Relaxed structures from a DFT study of Co on Rh's site at the 1/2⟨110⟩ 60° dislocation in Rh (Fm-3m)

They can include metastable forms and reference structures, such as a clean host or a free molecule. Learned potentials proposed many of the starting structures, and made any amorphous part.

The defect in the dipole's cell (CoRh629, net moment 1.8 μB), relaxed in PBEsol with the first 420 atoms held:
630
Lattice="40.6923 0 -0.6684 1.2043 26.2167 0.6924 0 0 8.0214" pbc="T T T"
Rh 39.639 9.877 -0.299
Rh 25.884 3.016 -0.175
Rh 21.156 3.115 -0.21
Rh 22.783 5.244 -0.15
Rh 38.204 7.618 -0.202
Rh 35.098 9.699 -0.171
Rh 36.579 11.949 -0.233
Rh 33.828 0.95 -0.06
Rh 30.61 3.037 -0.112
Rh 35.337 3.162 -0.056
Rh 27.461 5.187 -0.125
Rh 32.133 5.243 -0.098
Rh 36.815 5.379 -0.078
Rh 24.398 7.395 -0.107
Rh 29.011 7.377 -0.102
Rh 19.806 7.525 -0.113
Rh 33.62 7.463 -0.122
Rh 38.6 1.124 0.007
Rh 40.088 3.338 0.003
Rh 2.021 7.829 0.24
Rh 0.868 5.543 0.703
Rh 36.815 22.917 0.705
Rh 38.303 25.131 0.701
Rh 2.701 1.299 0.774
Rh 40.088 20.876 0.786
Rh 41.566 23.092 0.764
Rh 7.524 1.367 0.937
Rh 4.237 3.482 0.891
Rh 40.325 14.306 0.942
Rh 38.699 18.637 0.91
Rh 17.13 1.117 1.041
Rh 12.33 1.321 1.006
Rh 9.119 3.534 1.036
Rh 40.47 7.722 1.049
Rh 38.845 12.043 1.031
Rh 37.264 16.377 1.008
Rh 23.523 3.05 1.142
Rh 18.78 3.206 1.115
Rh 13.991 3.427 1.091
Rh 5.761 5.64 1.101
Rh 37.373 9.78 1.11
Rh 35.793 14.118 1.095
Rh 31.446 0.884 1.229
Rh 28.246 3.013 1.191
Rh 25.124 5.201 1.198
Rh 29.797 5.202 1.227
Rh 20.435 5.313 1.179
Rh 34.471 5.305 1.249
Rh 15.682 5.508 1.171
Rh 10.679 5.668 1.161
Rh 22.096 7.448 1.227
Rh 26.704 7.371 1.234
Rh 31.317 7.41 1.23
Rh 35.918 7.533 1.186
Rh 17.535 7.624 1.223
Rh 13.092 7.872 1.235
Rh 32.817 9.634 1.207
Rh 34.31 11.87 1.167
Rh 36.211 1.033 1.312
Rh 32.972 3.09 1.255
Rh 37.709 3.246 1.306
Rh 39.172 5.462 1.281
Rh 8.712 7.89 1.279
Rh 14.644 9.988 1.295
Rh 10.167 10.113 1.344
Rh 16.198 12.118 1.341
Rh 4.257 7.856 1.431
Rh 5.706 10.07 1.444
Rh 7.198 12.293 1.428
Rh 11.697 12.292 1.371
Rh 13.247 14.443 1.402
Rh 8.709 14.504 1.432
Rh 2.382 25.305 1.436
Rh 2.685 12.212 1.54
Rh 4.172 14.444 1.496
Rh 1.112 16.556 1.548
Rh 5.676 16.668 1.478
Rh 10.244 16.691 1.451
Rh 2.59 18.792 1.498
Rh 7.199 18.879 1.478
Rh 11.812 18.861 1.483
Rh 4.077 21.012 1.474
Rh 13.427 21.012 1.526
Rh 8.749 21.069 1.501
Rh 5.6 23.218 1.488
Rh 7.151 25.407 1.544
Rh 1.209 9.975 1.613
Rh 15.054 23.141 1.586
Rh 10.326 23.24 1.551
Rh 11.919 25.398 1.622
Rh 16.687 25.248 1.658
Rh 35.906 25.035 1.999
Rh 0.304 1.219 2.051
Rh 1.797 3.434 2.077
Rh 37.731 20.793 2.1
Rh 39.194 23.009 2.075
Rh 40.692 25.222 2.07
Rh 5.11 1.342 2.204
Rh 40.986 18.722 2.196
Rh 9.931 1.367 2.315
Rh 6.673 3.512 2.323
Rh 3.327 5.594 2.303
Rh 41.111 12.137 2.288
Rh 39.531 16.474 2.272
Rh 36.434 18.532 2.334
Rh 14.732 1.227 2.363
Rh 16.392 3.313 2.441
Rh 11.568 3.517 2.406
Rh 39.639 9.877 2.374
Rh 36.579 11.949 2.441
Rh 38.059 14.212 2.351
Rh 25.884 3.016 2.499
Rh 21.156 3.115 2.464
Rh 22.783 5.244 2.524
Rh 27.461 5.187 2.549
Rh 18.073 5.403 2.511
Rh 13.223 5.612 2.504
Rh 8.193 5.663 2.482
Rh 38.204 7.618 2.472
Rh 35.098 9.699 2.502
Rh 33.828 0.95 2.613
Rh 30.61 3.037 2.562
Rh 35.337 3.162 2.617
Rh 32.133 5.243 2.576
Rh 36.815 5.379 2.596
Rh 24.398 7.395 2.567
Rh 29.011 7.377 2.572
Rh 19.806 7.525 2.561
Rh 33.62 7.463 2.552
Rh 15.296 7.746 2.563
Rh 10.905 7.923 2.589
Rh 16.886 9.868 2.619
Rh 38.6 1.124 2.681
Rh 40.088 3.338 2.677
Rh 6.492 7.859 2.666
Rh 7.936 10.096 2.723
Rh 12.404 10.082 2.652
Rh 13.949 12.223 2.691
Rh 9.446 12.31 2.731
Rh 4.946 12.263 2.812
Rh 6.442 14.485 2.795
Rh 10.978 14.492 2.751
Rh 3.393 16.621 2.843
Rh 7.96 16.694 2.798
Rh 12.528 16.655 2.783
Rh 4.893 18.845 2.82
Rh 14.114 18.809 2.823
Rh 9.506 18.885 2.816
Rh 1.739 20.95 2.801
Rh 6.413 21.054 2.822
Rh 3.238 23.165 2.794
Rh 4.764 25.371 2.82
Rh 2.021 7.829 2.913
Rh 3.464 10.04 2.855
Rh 1.901 14.385 2.884
Rh 11.086 21.055 2.852
Rh 7.963 23.243 2.859
Rh 12.687 23.206 2.908
Rh 9.538 25.418 2.928
Rh 14.3 25.339 2.979
Rh 2.701 1.299 3.447
Rh 0.868 5.543 3.376
Rh 36.815 22.917 3.379
Rh 41.566 23.092 3.438
Rh 38.303 25.131 3.375
Rh 40.088 20.876 3.459
Rh 7.524 1.367 3.611
Rh 4.237 3.482 3.565
Rh 40.325 14.306 3.616
Rh 38.699 18.637 3.584
Rh 17.13 1.117 3.714
Rh 12.33 1.321 3.679
Rh 9.119 3.534 3.71
Rh 40.47 7.722 3.722
Rh 38.845 12.043 3.705
Rh 37.264 16.377 3.682
Rh 23.523 3.05 3.816
Rh 18.78 3.206 3.788
Rh 13.991 3.427 3.765
Rh 15.682 5.508 3.845
Rh 5.761 5.64 3.775
Rh 10.679 5.668 3.835
Rh 37.373 9.78 3.784
Rh 34.31 11.87 3.84
Rh 35.793 14.118 3.769
Rh 31.446 0.884 3.903
Rh 28.247 3.013 3.864
Rh 32.972 3.09 3.929
Rh 25.124 5.201 3.871
Rh 29.797 5.202 3.901
Rh 20.435 5.313 3.852
Rh 34.471 5.305 3.923
Rh 22.096 7.448 3.901
Rh 26.704 7.371 3.908
Rh 31.317 7.41 3.904
Rh 35.918 7.533 3.86
Rh 17.535 7.624 3.897
Rh 13.092 7.872 3.909
Rh 32.817 9.634 3.881
Rh 36.211 1.033 3.985
Rh 37.709 3.246 3.98
Rh 39.172 5.462 3.955
Rh 8.712 7.89 3.953
Rh 14.644 9.988 3.969
Rh 10.167 10.113 4.018
Rh 16.198 12.118 4.015
Rh 11.697 12.292 4.044
Rh 4.257 7.856 4.105
Rh 5.706 10.07 4.117
Rh 7.198 12.293 4.102
Rh 13.247 14.443 4.076
Rh 8.709 14.504 4.106
Rh 10.244 16.691 4.125
Rh 4.077 21.012 4.148
Rh 2.382 25.305 4.11
Rh 2.685 12.212 4.213
Rh 4.172 14.444 4.17
Rh 1.112 16.556 4.222
Rh 5.676 16.668 4.152
Rh 2.59 18.792 4.172
Rh 7.199 18.879 4.152
Rh 11.812 18.861 4.156
Rh 13.427 21.012 4.2
Rh 8.749 21.069 4.175
Rh 5.6 23.218 4.161
Rh 10.326 23.24 4.225
Rh 7.151 25.407 4.217
Rh 1.209 9.975 4.286
Rh 15.054 23.141 4.26
Rh 16.687 25.248 4.332
Rh 11.919 25.398 4.295
Rh 0.304 1.219 4.725
Rh 39.194 23.009 4.749
Rh 35.906 25.035 4.672
Rh 40.692 25.222 4.744
Rh 1.797 3.434 4.751
Rh 37.731 20.793 4.774
Rh 5.11 1.342 4.877
Rh 39.531 16.474 4.946
Rh 40.986 18.722 4.87
Rh 14.732 1.227 5.036
Rh 9.931 1.367 4.989
Rh 6.672 3.512 4.996
Rh 3.327 5.594 4.977
Rh 39.639 9.877 5.048
Rh 41.111 12.137 4.962
Rh 38.059 14.212 5.025
Rh 36.434 18.532 5.008
Rh 21.156 3.115 5.138
Rh 16.392 3.313 5.115
Rh 11.568 3.517 5.079
Rh 38.204 7.618 5.146
Rh 36.579 11.949 5.114
Rh 25.884 3.016 5.173
Rh 30.61 3.037 5.236
Rh 22.783 5.244 5.198
Rh 27.461 5.187 5.223
Rh 32.133 5.243 5.25
Rh 18.073 5.403 5.184
Rh 13.223 5.612 5.177
Rh 8.193 5.663 5.156
Rh 24.398 7.395 5.241
Rh 29.011 7.377 5.246
Rh 19.806 7.525 5.234
Rh 33.62 7.463 5.226
Rh 15.296 7.746 5.237
Rh 35.098 9.699 5.176
Rh 33.828 0.95 5.287
Rh 35.337 3.162 5.291
Rh 40.088 3.338 5.35
Rh 36.815 5.379 5.27
Rh 6.492 7.859 5.34
Rh 10.905 7.923 5.263
Rh 16.886 9.868 5.293
Rh 12.404 10.082 5.325
Rh 38.6 1.124 5.354
Rh 7.936 10.096 5.397
Rh 13.949 12.223 5.365
Rh 9.446 12.31 5.404
Rh 10.978 14.492 5.425
Rh 3.464 10.04 5.529
Rh 4.946 12.263 5.486
Rh 6.442 14.485 5.469
Rh 3.393 16.621 5.517
Rh 7.96 16.694 5.472
Rh 12.528 16.655 5.456
Rh 4.893 18.845 5.494
Rh 14.114 18.809 5.497
Rh 9.506 18.885 5.49
Rh 1.739 20.95 5.475
Rh 6.413 21.054 5.496
Rh 11.086 21.055 5.526
Rh 3.238 23.165 5.468
Rh 7.963 23.243 5.533
Rh 4.764 25.371 5.494
Rh 2.021 7.829 5.587
Rh 1.901 14.385 5.557
Rh 12.687 23.206 5.582
Rh 9.538 25.418 5.602
Rh 14.3 25.339 5.653
Rh 0.868 5.543 6.05
Rh 38.303 25.131 6.049
Rh 2.701 1.299 6.121
Rh 40.088 20.876 6.133
Rh 36.815 22.917 6.052
Rh 41.566 23.092 6.112
Rh 4.237 3.482 6.239
Rh 7.524 1.367 6.284
Rh 40.325 14.306 6.29
Rh 38.699 18.637 6.258
Rh 17.13 1.117 6.388
Rh 12.33 1.321 6.353
Rh 13.991 3.427 6.438
Rh 9.119 3.534 6.383
Rh 5.761 5.64 6.449
Rh 40.47 7.722 6.396
Rh 38.845 12.043 6.378
Rh 35.793 14.118 6.442
Rh 37.264 16.377 6.356
Rh 23.523 3.05 6.489
Rh 28.247 3.013 6.538
Rh 18.78 3.206 6.462
Rh 25.124 5.201 6.545
Rh 20.435 5.313 6.526
Rh 15.682 5.508 6.518
Rh 10.679 5.668 6.509
Rh 35.918 7.533 6.533
Rh 37.373 9.78 6.457
Rh 34.31 11.87 6.514
Rh 31.446 0.884 6.576
Rh 32.972 3.09 6.603
Rh 29.797 5.202 6.575
Rh 34.471 5.305 6.596
Rh 39.172 5.462 6.629
Rh 22.096 7.448 6.574
Rh 26.704 7.371 6.581
Rh 31.317 7.41 6.577
Rh 17.535 7.624 6.571
Rh 8.712 7.89 6.627
Rh 13.092 7.872 6.583
Rh 32.817 9.634 6.554
Rh 14.644 9.988 6.643
Rh 36.211 1.033 6.659
Rh 37.709 3.246 6.654
Rh 10.167 10.113 6.691
Rh 16.198 12.118 6.689
Rh 11.697 12.292 6.718
Rh 4.257 7.856 6.778
Rh 5.706 10.071 6.791
Rh 7.198 12.293 6.775
Rh 4.172 14.444 6.843
Rh 13.247 14.443 6.75
Rh 8.709 14.504 6.78
Rh 5.676 16.668 6.826
Rh 10.244 16.691 6.799
Rh 2.59 18.792 6.846
Rh 7.199 18.879 6.826
Rh 11.812 18.861 6.83
Rh 4.077 21.012 6.821
Rh 8.749 21.069 6.848
Rh 5.6 23.218 6.835
Rh 2.382 25.305 6.784
Rh 2.685 12.212 6.887
Rh 1.112 16.556 6.895
Rh 13.427 21.012 6.874
Rh 15.054 23.141 6.934
Rh 10.326 23.24 6.898
Rh 7.151 25.407 6.891
Rh 1.209 9.975 6.96
Rh 16.687 25.248 7.006
Rh 11.919 25.398 6.969
Rh 35.906 25.035 7.346
Rh 0.304 1.219 7.398
Rh 1.797 3.434 7.424
Rh 37.731 20.793 7.447
Rh 39.194 23.009 7.422
Rh 40.692 25.222 7.417
Rh 40.986 18.722 7.544
Rh 5.11 1.342 7.551
Rh 41.111 12.137 7.635
Rh 39.531 16.474 7.62
Rh 14.732 1.227 7.71
Rh 9.931 1.367 7.662
Rh 6.672 3.512 7.67
Rh 3.327 5.594 7.651
Rh 38.059 14.212 7.698
Rh 36.434 18.532 7.681
Rh 16.392 3.313 7.788
Rh 11.568 3.517 7.753
Rh 8.193 5.663 7.829
Rh 18.073 5.403 7.858
Rh 13.223 5.612 7.851
Rh 15.296 7.746 7.911
Rh 10.905 7.924 7.936
Rh 6.492 7.859 8.014
Rh 16.886 9.868 7.967
Rh 12.404 10.082 7.999
Rh 13.949 12.223 8.038
Rh 7.936 10.096 8.07
Rh 9.446 12.31 8.078
Rh 6.442 14.485 8.143
Rh 10.978 14.492 8.1
Rh 7.96 16.694 8.146
Rh 12.528 16.655 8.131
Rh 1.739 20.95 8.149
Rh 3.238 23.165 8.142
Rh 3.464 10.04 8.202
Rh 4.946 12.263 8.16
Rh 1.901 14.385 8.232
Rh 3.393 16.621 8.191
Rh 4.893 18.845 8.168
Rh 14.114 18.809 8.171
Rh 9.506 18.885 8.164
Rh 6.413 21.054 8.171
Rh 11.086 21.055 8.2
Rh 7.963 23.243 8.207
Rh 4.764 25.371 8.168
Rh 12.687 23.206 8.256
Rh 14.3 25.339 8.327
Rh 9.538 25.418 8.276
Rh 19.524 1.009 -0.283
Rh 29.056 0.846 -0.169
Rh 24.29 0.856 -0.246
Rh 33.526 14.043 -0.163
Rh 25.966 9.564 -0.076
Rh 30.534 9.588 -0.102
Rh 21.406 9.668 -0.067
Rh 27.502 11.75 -0.057
Rh 32.038 11.812 -0.12
Rh 29.012 13.965 -0.053
Rh 22.964 11.813 -0.026
Rh 24.515 13.966 0.004
Rh 26.037 16.158 0.021
Rh 27.459 18.375 0.075
Rh 25.517 20.542 0.198
Rh 30.446 20.615 0.275
Rh 27.079 22.71 0.337
Rh 22.219 22.829 0.285
Rh 23.88 24.929 0.372
Rh 28.681 24.884 0.438
Rh 31.97 22.773 0.485
Rh 33.508 24.955 0.602
Rh 35.341 20.711 0.674
Rh 26.67 0.835 1.121
Rh 21.912 0.914 1.072
Rh 34.186 18.427 1.139
Rh 31.265 13.994 1.237
Rh 32.744 16.216 1.195
Rh 23.683 9.6 1.266
Rh 28.251 9.562 1.252
Rh 19.139 9.758 1.275
Rh 25.233 11.762 1.297
Rh 29.768 11.773 1.254
Rh 20.701 11.898 1.32
Rh 26.765 13.946 1.315
Rh 28.268 16.167 1.323
Rh 22.264 14.035 1.358
Rh 17.768 14.257 1.384
Rh 23.811 16.172 1.399
Rh 19.334 16.393 1.43
Rh 14.809 16.591 1.443
Rh 29.705 18.398 1.377
Rh 25.312 18.31 1.465
Rh 20.941 18.516 1.478
Rh 16.414 18.732 1.489
Rh 22.97 20.64 1.546
Rh 18.135 20.853 1.54
Rh 28.007 20.588 1.568
Rh 24.641 22.723 1.644
Rh 19.817 22.945 1.608
Rh 32.877 20.66 1.746
Rh 29.531 22.74 1.726
Rh 26.277 24.882 1.735
Rh 21.478 25.03 1.687
Rh 31.097 24.911 1.846
Rh 34.411 22.82 1.973
Rh 24.29 0.855 2.428
Rh 19.524 1.009 2.391
Rh 35.001 16.28 2.438
Rh 29.057 0.847 2.505
Rh 33.526 14.043 2.51
Rh 25.966 9.565 2.598
Rh 30.534 9.588 2.571
Rh 21.406 9.667 2.607
Rh 22.964 11.813 2.647
Rh 27.501 11.756 2.616
Rh 32.038 11.812 2.554
Rh 29.013 13.967 2.621
Rh 30.501 16.189 2.605
Rh 31.941 18.401 2.622
Rh 18.447 12.004 2.667
Rh 24.515 13.961 2.679
Rh 20.016 14.143 2.709
Rh 15.513 14.361 2.73
Rh 26.049 16.132 2.705
Rh 21.573 16.273 2.756
Rh 17.079 16.502 2.775
Rh 23.132 18.385 2.815
Rh 27.498 18.362 2.77
Rh 18.697 18.635 2.826
Rh 25.524 20.571 2.895
Rh 30.44 20.613 2.948
Rh 20.525 20.75 2.878
Rh 15.775 20.942 2.871
Rh 17.429 23.051 2.935
Rh 27.085 22.713 3.013
Rh 22.218 22.829 2.958
Rh 23.882 24.925 3.045
Rh 19.079 25.141 3.009
Rh 28.682 24.885 3.112
Rh 31.968 22.771 3.158
Rh 35.342 20.711 3.348
Rh 33.507 24.954 3.276
Rh 21.912 0.914 3.745
Rh 26.67 0.835 3.795
Rh 34.185 18.427 3.811
Rh 23.683 9.6 3.94
Rh 28.25 9.563 3.924
Rh 19.139 9.758 3.949
Rh 29.768 11.773 3.927
Rh 31.265 13.994 3.911
Rh 32.743 16.216 3.868
Rh 25.233 11.762 3.972
Rh 20.701 11.897 3.994
Rh 26.766 13.943 3.993
Rh 22.264 14.035 4.034
Rh 28.271 16.164 4.003
Rh 17.768 14.257 4.058
Rh 23.812 16.171 4.072
Rh 19.334 16.394 4.106
Rh 14.809 16.59 4.116
Rh 25.315 18.305 4.126
Rh 29.705 18.399 4.067
Rh 20.942 18.519 4.168
Rh 16.413 18.732 4.162
Rh 22.965 20.641 4.216
Rh 28.004 20.585 4.242
Rh 18.137 20.854 4.212
Rh 24.644 22.719 4.322
Rh 19.817 22.945 4.282
Rh 32.881 20.661 4.42
Rh 29.527 22.738 4.4
Rh 26.276 24.881 4.409
Rh 21.478 25.03 4.36
Rh 31.096 24.91 4.52
Rh 34.412 22.82 4.647
Rh 24.29 0.855 5.102
Rh 19.524 1.009 5.065
Rh 35 16.281 5.111
Rh 29.055 0.845 5.179
Rh 30.534 9.588 5.245
Rh 32.038 11.812 5.227
Rh 33.525 14.043 5.184
Rh 25.966 9.564 5.272
Rh 21.406 9.668 5.281
Rh 22.964 11.813 5.32
Rh 27.502 11.75 5.291
Rh 18.447 12.005 5.341
Rh 29.013 13.964 5.296
Rh 30.502 16.186 5.28
Rh 31.948 18.4 5.295
Rh 24.515 13.964 5.354
Rh 20.017 14.145 5.383
Rh 15.512 14.361 5.404
Rh 26.041 16.15 5.389
Rh 21.58 16.279 5.431
Rh 17.078 16.501 5.449
Rh 23.18 18.396 5.51
Rh 27.457 18.38 5.476
Rh 18.689 18.635 5.501
Rh 15.775 20.942 5.545
Rh 25.49 20.52 5.588
Rh 30.444 20.614 5.622
Rh 20.521 20.752 5.553
Rh 22.219 22.831 5.631
Rh 17.43 23.051 5.609
Rh 27.07 22.703 5.686
Rh 23.881 24.928 5.719
Rh 19.08 25.141 5.682
Rh 31.97 22.772 5.832
Rh 28.678 24.881 5.786
Rh 33.508 24.955 5.95
Rh 35.342 20.711 6.022
Rh 21.911 0.915 6.419
Rh 26.67 0.835 6.469
Rh 32.744 16.216 6.542
Rh 34.187 18.427 6.485
Rh 23.683 9.601 6.614
Rh 28.251 9.561 6.599
Rh 19.14 9.76 6.623
Rh 25.233 11.765 6.646
Rh 29.769 11.772 6.602
Rh 31.265 13.993 6.585
Rh 20.702 11.901 6.668
Rh 26.765 13.946 6.666
Rh 22.264 14.035 6.707
Rh 17.768 14.258 6.731
Rh 23.822 16.181 6.746
Rh 28.27 16.163 6.673
Rh 29.706 18.4 6.733
Rh 19.336 16.395 6.778
Rh 14.808 16.59 6.79
Co 25.314 18.289 6.81
Rh 20.942 18.52 6.833
Rh 16.411 18.732 6.836
Rh 22.969 20.645 6.895
Rh 28.017 20.594 6.918
Rh 18.136 20.854 6.887
Rh 24.64 22.722 6.994
Rh 19.817 22.945 6.956
Rh 21.479 25.03 7.035
Rh 32.882 20.661 7.094
Rh 29.535 22.741 7.074
Rh 26.275 24.881 7.083
Rh 31.098 24.912 7.194
Rh 34.413 22.82 7.321
Rh 35.001 16.28 7.786
Rh 18.447 12.005 8.014
Rh 30.501 16.187 7.953
Rh 31.948 18.4 7.967
Rh 20.017 14.144 8.057
Rh 15.512 14.361 8.078
Rh 21.58 16.276 8.101
Rh 17.078 16.501 8.122
Rh 23.175 18.388 8.138
Rh 18.689 18.635 8.172
Rh 20.522 20.751 8.226
Rh 15.775 20.942 8.219
Rh 17.43 23.051 8.283
Rh 19.08 25.141 8.357
